Relaxed structures from a DFT study of S on N's site at the I1 stacking fault on (0001) in AlN (P63mc)

They can include metastable forms and reference structures, such as a clean host or a free molecule. Learned potentials proposed many of the starting structures, and made any amorphous part.

A guest at one site (Al132N131S, charge +1), relaxed in r2SCAN:
264
Lattice="9.3213 -5.3817 0 0 10.7633 0 -1.5536 0.8969 27.4203" pbc="T T T"
N 4.661 -2.69 1.887
N 7.77 -2.691 1.889
N 0.002 0.001 1.89
N 3.107 0.001 1.89
N 6.214 0.001 1.887
N 1.555 2.69 1.89
N 4.661 2.69 1.889
N 7.77 2.692 1.887
N 0.001 5.381 1.887
N 3.108 5.381 1.887
N 6.216 5.382 1.887
N 1.555 8.074 1.889
Al 7.77 -4.485 2.475
Al 3.108 -1.793 2.475
Al 6.215 -1.794 2.471
Al 1.555 0.897 2.478
Al 4.661 0.896 2.475
Al 7.769 0.897 2.471
Al 0.002 3.588 2.475
Al 3.107 3.588 2.475
Al 6.215 3.588 2.471
Al 1.555 6.279 2.471
Al 4.662 6.279 2.471
Al 0.001 8.971 2.475
N 7.77 -4.486 4.376
N 3.109 -1.792 4.376
N 6.215 -1.794 4.369
N 1.555 0.897 4.38
N 4.66 0.896 4.376
N 7.769 0.897 4.369
N 0.003 3.587 4.376
N 3.106 3.587 4.376
N 6.215 3.588 4.368
N 1.555 6.279 4.368
N 4.662 6.279 4.369
N 0.001 8.972 4.376
Al 4.664 -2.692 4.952
Al 7.767 -2.69 4.951
Al 0.002 0.001 4.962
Al 3.107 0.001 4.962
Al 6.217 -0.001 4.952
Al 1.555 2.69 4.962
Al 4.663 2.692 4.951
Al 7.767 2.69 4.952
Al 0.001 5.384 4.952
Al 3.108 5.384 4.952
Al 6.213 5.38 4.952
Al 1.555 8.071 4.951
N 4.665 -2.692 6.852
N 7.765 -2.689 6.85
N 0.003 0.001 6.873
N 3.106 0.001 6.873
N 6.218 -0.002 6.852
N 1.555 2.689 6.873
N 4.665 2.693 6.85
N 7.766 2.689 6.852
N 0.001 5.385 6.852
N 3.108 5.385 6.852
N 6.212 5.38 6.852
N 1.555 8.069 6.85
Al 7.758 -4.48 7.427
Al 6.214 -1.793 7.437
Al 4.672 0.902 7.427
Al 7.769 0.897 7.436
Al -0.008 3.594 7.427
Al 3.117 3.594 7.427
Al 6.216 3.589 7.437
Al 1.555 6.277 7.437
Al 4.662 6.279 7.436
Al 0 8.958 7.427
Al 3.109 8.958 7.427
Al 1.555 0.897 7.454
N 6.213 -1.793 9.341
N 4.679 0.904 9.326
N 7.769 0.897 9.34
N -0.014 3.599 9.326
N 3.123 3.599 9.326
N 6.217 3.589 9.341
N 1.555 6.277 9.341
N 4.662 6.279 9.34
N 7.751 6.285 9.326
N -0.002 8.951 9.326
N 3.111 8.951 9.326
N 1.555 0.897 9.401
Al 7.765 -2.688 9.922
Al 3.155 -0.027 9.872
Al 6.222 -0.001 9.924
Al 1.555 2.745 9.872
Al 4.665 2.693 9.922
Al 7.764 2.685 9.924
Al -0.001 5.389 9.924
Al 3.11 5.389 9.924
Al 6.208 5.38 9.924
Al 1.555 8.068 9.922
Al 4.667 8.067 9.924
Al -0.046 10.736 9.872
N 4.667 -2.693 11.829
N 7.772 -2.693 11.831
N 3.148 -0.023 11.773
N 6.22 -0.003 11.829
N 1.554 2.737 11.773
N 4.658 2.689 11.831
N 7.763 2.688 11.829
N 0.001 5.388 11.829
N 3.108 5.388 11.829
N 6.21 5.379 11.829
N 1.554 8.076 11.831
N -0.039 10.74 11.773
Al 1.554 0.897 11.99
Al 6.216 -1.794 12.42
Al 4.673 0.897 12.412
Al 7.769 0.897 12.413
Al -0.005 3.598 12.412
Al 3.114 3.598 12.412
Al 6.214 3.587 12.42
Al 1.554 6.28 12.42
Al 4.662 6.279 12.413
Al 7.757 6.279 12.412
Al -0.005 8.96 12.412
Al 3.114 8.96 12.412
N 6.21 -1.791 14.342
S 1.554 0.897 14.26
N 4.715 0.898 14.339
N 7.769 0.897 14.328
N -0.027 3.634 14.339
N 3.135 3.634 14.339
N 6.22 3.591 14.342
N 1.554 6.273 14.342
N 4.662 6.279 14.328
N 7.715 6.28 14.339
N -0.025 8.923 14.339
N 3.134 8.923 14.339
Al 4.664 -0.898 14.96
Al 7.74 -0.864 14.951
Al 6.258 1.802 14.951
Al -0.238 1.932 15.038
Al 3.347 1.932 15.038
Al 1.554 4.487 14.96
Al 4.69 4.518 14.951
Al 7.767 4.484 14.96
Al -0.013 7.135 14.951
Al 3.122 7.135 14.951
Al 6.172 7.184 14.951
Al 1.554 9.591 15.038
N 6.21 -3.586 16.849
N 7.765 -0.893 16.849
N 6.22 1.796 16.849
N 4.665 4.489 16.849
N 0 7.171 16.849
N 3.109 7.171 16.849
N 4.659 -0.895 16.855
N -0.025 1.809 16.881
N 3.134 1.809 16.881
N 1.554 4.482 16.855
N 7.771 4.486 16.855
N 1.554 9.836 16.881
Al 1.554 0.897 17.439
Al 6.215 -1.794 17.457
Al 4.681 0.89 17.479
Al 7.769 0.897 17.461
Al -0.002 3.609 17.478
Al 3.111 3.609 17.479
Al 6.215 3.588 17.457
Al 1.554 6.279 17.457
Al 4.662 6.279 17.461
Al 7.749 6.272 17.478
Al -0.015 8.956 17.479
Al 3.124 8.956 17.479
N 6.216 -1.794 19.348
N 1.555 0.897 19.332
N 6.214 3.587 19.348
N 1.555 6.28 19.348
N 3.113 -1.796 19.359
N 4.666 0.895 19.359
N 7.769 0.897 19.35
N 0.001 3.593 19.359
N 3.108 3.593 19.359
N 4.662 6.279 19.35
N 7.764 6.276 19.359
N -0.004 8.967 19.359
Al 1.555 -0.896 19.949
Al 0.001 1.794 19.949
Al 3.108 1.794 19.949
Al 6.212 -3.586 19.957
Al 4.665 -0.899 19.96
Al 7.766 -0.895 19.957
Al 6.218 1.796 19.957
Al 1.555 4.489 19.96
Al 4.664 4.486 19.957
Al 7.765 4.483 19.96
Al 0.001 7.173 19.957
Al 3.108 7.173 19.957
N 6.214 -3.586 21.845
N 1.555 -0.895 21.839
N 4.663 -0.897 21.847
N 7.767 -0.896 21.845
N 0.002 1.794 21.839
N 3.107 1.794 21.839
N 6.216 1.795 21.845
N 1.555 4.486 21.847
N 4.663 4.485 21.845
N 7.768 4.484 21.847
N 0.001 7.175 21.845
N 3.108 7.175 21.845
Al 7.769 -4.484 22.441
Al 3.107 -1.793 22.441
Al 6.215 -1.794 22.445
Al 1.554 0.897 22.441
Al 4.661 0.898 22.441
Al 7.769 0.897 22.445
Al 0.001 3.587 22.441
Al 3.108 3.587 22.441
Al 6.215 3.588 22.446
Al 1.554 6.279 22.446
Al 4.662 6.279 22.445
Al 0.002 8.97 22.441
N 7.769 -4.484 24.333
N 3.108 -1.793 24.333
N 6.215 -1.794 24.336
N 1.554 0.897 24.332
N 4.661 0.898 24.333
N 7.769 0.897 24.335
N 0.001 3.587 24.333
N 3.108 3.588 24.333
N 6.215 3.588 24.336
N 1.554 6.279 24.336
N 4.662 6.279 24.335
N 0.002 8.97 24.333
Al 6.216 -3.588 24.929
Al 1.554 -0.896 24.928
Al 4.661 -0.896 24.928
Al 7.769 -0.897 24.929
Al 0.001 1.794 24.928
Al 3.108 1.794 24.928
Al 6.215 1.794 24.929
Al 1.554 4.484 24.928
Al 4.661 4.485 24.929
Al 7.769 4.486 24.928
Al 0.001 7.176 24.929
Al 3.108 7.176 24.929
N 6.216 -3.588 26.822
N 1.554 -0.896 26.822
N 4.662 -0.897 26.822
N 7.769 -0.897 26.822
N 0.001 1.794 26.822
N 3.107 1.794 26.822
N 6.215 1.794 26.822
N 1.554 4.484 26.822
N 4.661 4.485 26.823
N 7.769 4.486 26.822
N 0.001 7.176 26.823
N 3.108 7.176 26.822
Al 3.108 -1.793 27.412
Al 6.216 -1.794 27.412
Al -1.552 0.897 27.413
Al 1.554 0.897 27.413
Al 4.661 0.897 27.412
Al 0.001 3.587 27.413
Al 3.107 3.588 27.413
Al 6.216 3.588 27.411
Al -1.553 6.278 27.412
Al 1.555 6.278 27.411
Al 4.662 6.279 27.412
Al 0.001 8.97 27.413

A guest at one site (Al132N131S, charge +1), relaxed in r2SCAN:
264
Lattice="9.3213 -5.3817 0 0 10.7633 0 -1.5536 0.8969 27.4203" pbc="T T T"
N 4.661 -2.691 1.879
N 7.769 -2.69 1.885
N 0.002 0 1.885
N 3.106 0 1.885
N 6.214 0 1.878
N 1.554 2.691 1.889
N 4.66 2.692 1.885
N 7.768 2.691 1.879
N 0 5.38 1.885
N 3.108 5.38 1.885
N 6.215 5.382 1.878
N 1.554 8.072 1.878
Al 6.213 -1.792 2.462
Al 1.554 0.898 2.471
Al 4.662 0.896 2.461
Al 7.766 0.898 2.462
Al 0.001 3.587 2.471
Al 3.107 3.587 2.471
Al 6.216 3.589 2.462
Al 1.554 6.28 2.461
Al 4.663 6.279 2.462
Al 7.767 6.278 2.461
Al 0.001 8.967 2.462
Al 3.107 8.967 2.462
N 6.211 -1.792 4.362
N 1.554 0.898 4.381
N 4.664 0.895 4.36
N 7.764 0.899 4.362
N 0.001 3.587 4.381
N 3.106 3.587 4.381
N 6.217 3.59 4.362
N 1.554 6.282 4.36
N 4.664 6.28 4.362
N 7.765 6.277 4.36
N 0 8.965 4.362
N 3.107 8.965 4.362
Al 4.661 -2.691 4.946
Al 7.758 -2.695 4.937
Al 3.116 -0.007 4.937
Al 6.215 0 4.947
Al 4.671 2.686 4.937
Al 7.768 2.691 4.946
Al -0.001 5.393 4.937
Al 3.108 5.393 4.937
Al 6.214 5.381 4.947
Al 1.554 8.073 4.947
Al -0.009 10.757 4.937
Al 1.554 2.691 4.959
N 4.661 -2.691 6.85
N 7.751 -2.697 6.836
N 3.121 -0.012 6.836
N 4.678 2.684 6.836
N 7.768 2.691 6.85
N -0.003 5.399 6.836
N 3.11 5.399 6.836
N -0.014 10.752 6.836
N 6.214 0 6.852
N 1.554 2.691 6.899
N 6.214 5.381 6.852
N 1.554 8.073 6.852
Al 6.207 -1.792 7.433
Al 1.554 0.848 7.381
Al 4.662 0.896 7.434
Al 7.763 0.902 7.433
Al -0.042 3.612 7.381
Al 3.149 3.612 7.381
Al 6.221 3.589 7.433
Al 1.554 6.28 7.434
Al 4.666 6.284 7.433
Al 7.766 6.278 7.434
Al -0.002 8.962 7.433
Al 3.109 8.962 7.433
N 7.776 -4.48 9.346
N 6.208 -1.789 9.339
N 1.554 0.854 9.279
N 4.652 0.902 9.346
N 7.761 0.9 9.339
N -0.037 3.609 9.279
N 3.144 3.609 9.279
N 6.22 3.592 9.339
N 1.554 6.268 9.346
N 4.668 6.281 9.339
N 0.001 8.962 9.339
N 3.106 8.962 9.339
Al 1.554 2.691 9.524
Al 4.661 -2.691 9.923
Al 7.759 -2.684 9.921
Al 3.106 -0.012 9.921
Al 6.209 0.003 9.927
Al 4.67 2.698 9.921
Al 7.768 2.691 9.923
Al -0.011 5.386 9.921
Al 3.118 5.386 9.921
Al 6.219 5.385 9.927
Al 1.554 8.066 9.927
Al 0.001 10.752 9.921
N 4.661 -2.691 11.828
N 7.717 -2.682 11.837
N 3.125 -0.048 11.837
N 6.205 0.005 11.835
S 1.554 2.691 11.79
N 4.712 2.699 11.837
N 7.768 2.691 11.828
N -0.033 5.421 11.837
N 3.14 5.421 11.837
N 6.224 5.387 11.835
N 1.554 8.062 11.835
N -0.018 10.715 11.837
Al 7.77 -4.484 12.435
Al 6.171 -1.78 12.436
Al 4.659 0.898 12.435
Al 7.734 0.927 12.436
Al 6.257 3.602 12.436
Al 1.554 6.276 12.435
Al 4.694 6.309 12.436
Al -0.009 8.925 12.436
Al 3.117 8.925 12.436
Al 1.554 0.619 12.543
Al -0.24 3.727 12.543
Al 3.348 3.727 12.543
N 7.774 -4.481 14.343
N 6.207 -1.786 14.347
N 4.655 0.9 14.343
N 7.757 0.9 14.347
N 6.222 3.596 14.347
N 1.554 6.272 14.343
N 4.672 6.281 14.347
N 0.003 8.959 14.347
N 3.104 8.959 14.347
N 1.554 0.864 14.393
N -0.029 3.604 14.393
N 3.136 3.604 14.393
Al 6.22 -3.58 14.964
Al 4.651 -0.896 14.964
Al 7.735 -0.878 15.003
Al -0.007 1.79 14.975
Al 3.114 1.79 14.975
Al 6.209 1.801 14.964
Al 1.554 4.493 14.975
Al 4.694 4.504 15.003
Al 7.777 4.486 14.964
Al -0.003 7.167 14.964
Al 3.111 7.167 14.964
Al 1.554 9.828 15.003
N 6.217 -3.585 16.855
N 4.657 -0.896 16.855
N 7.759 -0.891 16.877
N 0.001 1.794 16.86
N 3.107 1.794 16.86
N 6.212 1.797 16.855
N 1.554 4.484 16.86
N 4.67 4.49 16.877
N 7.772 4.486 16.856
N -0.001 7.172 16.855
N 3.109 7.172 16.855
N 1.554 9.856 16.877
Al 7.768 -4.484 17.462
Al 6.208 -1.794 17.467
Al 1.554 0.895 17.462
Al 4.661 0.897 17.462
Al 7.765 0.903 17.467
Al -0.002 3.589 17.462
Al 3.109 3.589 17.462
Al 6.221 3.588 17.467
Al 1.554 6.278 17.462
Al 4.664 6.285 17.467
Al -0.003 8.964 17.467
Al 3.111 8.964 17.467
N 7.768 -4.485 19.351
N 3.109 -1.796 19.355
N 6.212 -1.794 19.355
N 1.554 0.897 19.351
N 4.661 0.897 19.351
N 7.767 0.899 19.355
N 0 3.588 19.351
N 3.108 3.588 19.351
N 6.217 3.587 19.355
N 1.554 6.279 19.351
N 4.662 6.281 19.355
N -0.001 8.968 19.355
Al 1.554 -0.898 19.95
Al 7.768 -0.896 19.95
Al 4.662 4.485 19.95
Al 6.215 -3.587 19.954
Al 4.661 -0.896 19.954
Al 0.001 1.794 19.95
Al 3.107 1.794 19.95
Al 6.214 1.794 19.954
Al 1.554 4.485 19.95
Al 7.769 4.485 19.954
Al 0.001 7.175 19.954
Al 3.107 7.175 19.954
N 6.215 -3.588 21.844
N 1.554 -0.897 21.842
N 4.661 -0.896 21.844
N 7.768 -0.897 21.841
N 0.001 1.794 21.842
N 3.108 1.794 21.842
N 6.214 1.794 21.844
N 1.554 4.485 21.842
N 4.661 4.485 21.842
N 7.769 4.485 21.844
N 0.001 7.175 21.844
N 3.107 7.175 21.844
Al 7.769 -4.484 22.438
Al 3.107 -1.794 22.437
Al 6.215 -1.793 22.438
Al 1.554 0.897 22.436
Al 4.661 0.897 22.438
Al 7.768 0.897 22.438
Al 0 3.588 22.437
Al 3.108 3.588 22.436
Al 6.215 3.588 22.437
Al 1.554 6.278 22.438
Al 4.662 6.279 22.438
Al 0.001 8.969 22.438
N 7.769 -4.484 24.332
N 3.108 -1.794 24.331
N 6.215 -1.794 24.331
N 1.554 0.897 24.33
N 4.661 0.897 24.332
N 7.768 0.897 24.331
N 0.001 3.588 24.331
N 3.107 3.588 24.33
N 6.215 3.588 24.331
N 1.554 6.278 24.332
N 4.662 6.279 24.332
N 0.001 8.969 24.332
Al 6.215 -3.587 24.922
Al 1.554 -0.896 24.921
Al 4.661 -0.897 24.921
Al 7.769 -0.897 24.922
Al 0.001 1.795 24.922
Al 3.107 1.794 24.922
Al 6.215 1.794 24.921
Al 1.554 4.484 24.922
Al 4.661 4.484 24.921
Al 7.768 4.485 24.921
Al 0.001 7.175 24.922
Al 3.107 7.175 24.921
N 6.215 -3.587 26.819
N 1.554 -0.896 26.817
N 4.662 -0.897 26.817
N 7.769 -0.897 26.819
N 0.001 1.795 26.819
N 3.107 1.794 26.819
N 6.215 1.794 26.817
N 1.553 4.484 26.819
N 4.66 4.484 26.817
N 7.768 4.486 26.817
N 0 7.175 26.819
N 3.107 7.175 26.817
Al 3.108 -1.794 27.402
Al 6.215 -1.793 27.405
Al -1.552 0.897 27.405
Al 1.553 0.897 27.405
Al 4.661 0.897 27.401
Al 0 3.588 27.407
Al 3.107 3.588 27.405
Al 6.215 3.588 27.402
Al -1.553 6.278 27.405
Al 1.554 6.278 27.405
Al 4.661 6.279 27.401
Al 0 8.97 27.401

A guest at one site (Al132N131S, charge +1), relaxed in r2SCAN:
264
Lattice="9.3213 -5.3817 0 0 10.7633 0 -1.5536 0.8969 27.4203" pbc="T T T"
Al 4.661 -2.691 0
Al 7.769 -2.692 -0.001
Al 0 0 -0.001
Al 3.107 0 -0.001
Al 6.214 0 0
Al 1.554 2.69 -0.001
Al 4.66 2.69 -0.001
Al 7.769 2.69 0
Al 0 5.38 0
Al 3.107 5.381 0
Al 6.215 5.381 0
Al 1.554 8.072 -0.001
N 4.661 -2.691 1.892
N 7.768 -2.692 1.892
N 0 0 1.892
N 3.107 0 1.891
N 6.214 0 1.892
N 1.553 2.69 1.892
N 4.661 2.69 1.891
N 7.768 2.69 1.892
N 0 5.38 1.892
N 3.107 5.381 1.892
N 6.215 5.381 1.892
N 1.554 8.072 1.891
Al 7.768 -4.485 2.483
Al 3.107 -1.794 2.482
Al 6.215 -1.795 2.482
Al 1.554 0.896 2.483
Al 4.66 0.896 2.482
Al 7.768 0.896 2.482
Al 0 3.587 2.483
Al 3.107 3.587 2.482
Al 6.214 3.587 2.481
Al 1.554 6.278 2.481
Al 4.661 6.278 2.482
Al 0 8.969 2.482
N 7.768 -4.486 4.379
N 3.107 -1.794 4.377
N 6.215 -1.795 4.377
N 1.554 0.896 4.379
N 4.66 0.896 4.377
N 7.768 0.896 4.377
N 0 3.587 4.379
N 3.107 3.587 4.377
N 6.214 3.587 4.376
N 1.553 6.278 4.376
N 4.661 6.278 4.377
N 0 8.969 4.377
Al 4.661 -2.692 4.962
Al 7.768 -2.691 4.964
Al 0 -0.001 4.965
Al 3.108 -0.001 4.964
Al 6.214 -0.001 4.962
Al 1.554 2.69 4.964
Al 4.66 2.69 4.962
Al 7.768 2.69 4.962
Al 0 5.382 4.964
Al 3.107 5.381 4.962
Al 6.214 5.381 4.964
Al 1.554 8.072 4.962
N 4.661 -2.692 6.859
N 7.767 -2.692 6.864
N 3.108 -0.002 6.862
N 6.215 -0.001 6.859
N 1.554 2.69 6.864
N 4.66 2.69 6.859
N 7.768 2.69 6.859
N 0 5.382 6.862
N 3.107 5.381 6.859
N 6.213 5.38 6.862
N 1.554 8.072 6.859
N 0 10.762 6.864
Al 6.212 -1.794 7.443
Al 1.555 0.895 7.443
Al 4.663 0.897 7.442
Al 7.766 0.898 7.442
Al 0 3.588 7.443
Al 3.109 3.588 7.443
Al 6.214 3.585 7.442
Al 1.555 6.279 7.442
Al 4.658 6.278 7.442
Al 7.766 6.277 7.443
Al 0 8.966 7.443
Al 3.108 8.966 7.442
N 6.212 -1.793 9.343
N 1.557 0.894 9.346
N 4.665 0.897 9.342
N 7.765 0.9 9.342
N 0 3.591 9.346
N 3.109 3.588 9.343
N 6.212 3.582 9.342
N 1.556 6.282 9.342
N 4.656 6.278 9.342
N 7.764 6.276 9.346
N 0 8.966 9.343
N 3.109 8.964 9.342
Al 7.765 -2.69 9.914
Al 3.117 -0.007 9.912
Al 6.216 -0.001 9.927
Al 1.557 2.692 9.914
Al 4.66 2.688 9.927
Al 7.766 2.692 9.927
Al 0 5.393 9.912
Al 3.105 5.381 9.927
Al 6.204 5.375 9.912
Al 1.555 8.073 9.927
Al 4.662 8.069 9.927
Al 0 10.759 9.914
N 7.768 -2.692 11.818
N 0 -0.001 11.818
N 3.128 -0.013 11.81
N 6.221 -0.003 11.833
N 1.553 2.689 11.818
N 4.655 2.684 11.833
N 7.766 2.697 11.833
N 0 5.405 11.81
N 3.1 5.379 11.833
N 6.193 5.369 11.81
N 1.555 8.079 11.833
N 4.666 8.066 11.833
Al 3.115 -1.798 12.412
Al 6.217 -1.797 12.415
Al 1.581 0.88 12.351
Al 4.667 0.89 12.412
Al 7.769 0.904 12.412
Al 0 3.618 12.351
Al 3.104 3.585 12.415
Al 6.206 3.584 12.412
Al 1.552 6.286 12.412
Al 4.654 6.272 12.412
Al 7.74 6.262 12.351
Al 0 8.972 12.415
N 3.116 -1.796 14.332
N 6.223 -1.8 14.342
N 1.581 0.88 14.27
N 4.666 0.889 14.332
N 7.772 0.904 14.332
N 0 3.619 14.27
N 3.099 3.582 14.342
N 6.206 3.586 14.332
N 1.55 6.285 14.332
N 4.656 6.27 14.332
N 7.74 6.261 14.27
N 0 8.978 14.342
Al 0 1.793 14.597
Al 1.564 -0.902 14.923
Al 4.668 -0.902 14.936
Al 7.77 -0.887 14.923
Al 3.116 1.786 14.923
Al 6.214 1.793 14.925
Al 1.552 4.494 14.923
Al 4.654 4.48 14.937
Al 7.758 4.48 14.923
Al 0 7.182 14.937
Al 3.107 7.174 14.925
Al 6.206 7.168 14.923
N 4.671 -0.903 16.845
N 7.75 -0.85 16.84
S 0 1.793 16.823
N 3.158 1.784 16.84
N 6.215 1.793 16.829
N 7.735 4.444 16.84
N 1.572 4.532 16.84
N 4.651 4.478 16.845
N 0 7.186 16.845
N 3.107 7.175 16.829
N 6.164 7.166 16.84
N 1.587 9.826 16.84
Al 6.219 -1.797 17.445
Al 4.706 0.885 17.44
Al 7.755 0.94 17.44
Al 3.104 3.584 17.445
Al 6.183 3.554 17.44
Al 1.567 6.321 17.44
Al 4.617 6.267 17.44
Al 3.139 8.935 17.44
Al 0 8.973 17.445
Al 7.518 6.133 17.55
Al 1.804 0.752 17.55
Al 0 3.876 17.55
N 6.219 -1.797 19.344
N 4.666 0.895 19.339
N 7.767 0.901 19.339
N 3.103 3.584 19.344
N 6.211 3.583 19.339
N 1.555 6.283 19.339
N 4.656 6.276 19.339
N 0 8.974 19.344
N 3.111 8.965 19.339
N 1.582 0.88 19.387
N 0 3.62 19.387
N 7.74 6.261 19.387
Al 4.662 -0.898 19.947
Al 0 1.793 19.942
Al 4.66 4.483 19.947
Al 0 7.176 19.947
Al 7.749 -0.883 19.975
Al 3.13 1.802 19.975
Al 6.215 1.793 19.952
Al 1.573 4.499 19.975
Al 7.764 4.46 19.975
Al 3.108 7.175 19.952
Al 6.192 7.183 19.975
Al 1.558 9.842 19.975
N 4.66 -0.897 21.839
N 0.001 1.793 21.831
N 6.215 1.793 21.841
N 4.662 4.484 21.839
N 0.001 7.174 21.839
N 3.108 7.175 21.841
N 6.209 -3.585 21.854
N 7.762 -0.894 21.854
N 3.114 1.796 21.854
N 1.56 4.487 21.854
N 7.768 4.477 21.854
N 1.554 9.859 21.854
Al 3.111 -1.797 22.45
Al 1.555 0.896 22.443
Al 4.665 0.894 22.45
Al 7.768 0.9 22.45
Al 0 3.588 22.443
Al 6.211 3.585 22.45
Al 1.554 6.282 22.45
Al 4.658 6.276 22.45
Al 7.768 6.278 22.443
Al 6.21 -1.792 22.454
Al 3.112 3.59 22.454
Al 0 8.963 22.454
N 7.769 -4.485 24.332
N 3.109 -1.795 24.337
N 6.213 -1.794 24.339
N 1.553 0.897 24.332
N 4.663 0.895 24.337
N 7.769 0.898 24.337
N 0 3.586 24.332
N 3.109 3.588 24.339
N 6.213 3.587 24.337
N 1.554 6.28 24.337
N 4.66 6.277 24.337
N 0 8.967 24.339
Al 6.215 -3.589 24.933
Al 1.555 -0.897 24.933
Al 4.661 -0.898 24.938
Al 7.769 -0.897 24.933
Al 0 1.793 24.933
Al 3.108 1.793 24.933
Al 6.215 1.793 24.937
Al 1.553 4.484 24.934
Al 4.661 4.484 24.938
Al 7.768 4.484 24.934
Al 0 7.175 24.938
Al 3.108 7.175 24.937
N 6.215 -3.589 26.824
N 1.554 -0.897 26.824
N 4.661 -0.898 26.827
N 7.769 -0.898 26.824
N 0 1.793 26.823
N 3.107 1.793 26.824
N 6.215 1.793 26.826
N 1.553 4.484 26.824
N 4.661 4.484 26.827
N 7.768 4.485 26.824
N 0 7.175 26.827
N 3.107 7.175 26.826
